Trigonal Ba4HfRu3O12 from first principles

The starting structure is a guess, made by putting other elements into another crystal's structure, and relaxing or resizing it with learned potentials.

Method
Structure relaxed by r2SCAN in the program VASP. Relaxed separately: PBEsol (VASP) and the machine-learned potential MACE-MPA-0.

Computing times, on virtual CPUs of a shared AMD EPYC server
Method | k-points | One run
r2SCAN (VASP) | 6×6×6 | 11 min on 16 CPUs
PBEsol (VASP) | 6×6×6 | 5.9 min on 16 CPUs
MACE-MPA-0 | n/a | 1 s on 1 CPU
One run is the wall time to compute the 20-atom cell from scratch, at fixed geometry with those k-points, plus any analysis of its bands, orbitals and charges, which differs between methods.

r2SCAN tends to overstate a metal's moments. r2SCAN often misses the gap of magnetic compounds like this one. The density of states is a broadened average over interpolated bands, and can be 20% or more from the value at the Fermi level itself. The spins were started parallel, and another order may lie lower.

Structure
data_Ba4HfRu3O12
_symmetry_space_group_name_H-M 'R-3m'
_symmetry_Int_Tables_number 166
_cell_length_a 5.801
_cell_length_b 5.801
_cell_length_c 28.741
_cell_angle_alpha 90
_cell_angle_beta 90
_cell_angle_gamma 120
loop_
_atom_site_label
_atom_site_fract_x
_atom_site_fract_y
_atom_site_fract_z
O1 0.0212 0.5106 0.1225
O2 0.1688 0.3375 0.0407
Ru1 0 0 0.5
Ru2 0 0 0.4124
Ba1 0 0 0.1288
Ba2 0 0 0.2868
Hf1 0 0 0

Properties
Property | r2SCAN | PBEsol | MACE-MPA-0
Formation energy (eV/atom) | −2.508 | −2.345 | −2.330
Spin moment per atom (μB) | 0.20 | 0.16 | n/a
Volume per atom (Å³) | 13.96 | 13.64 | 14.54
Bulk modulus (GPa) | n/a | n/a | 109
Density of states within 0.4 eV of E_F (states/eV per atom) | 0.30 | 0.44 | n/a

It has no band gap in r2SCAN, and the states at the Fermi level are mainly Ru d and O p. PBEsol+DMFT in the program w2dynamics has no result, as it moved more charge than its fixed density allows.

Stability
At 0 K, MACE-MPA-0 finds no imaginary vibration in a supercell of 80 atoms.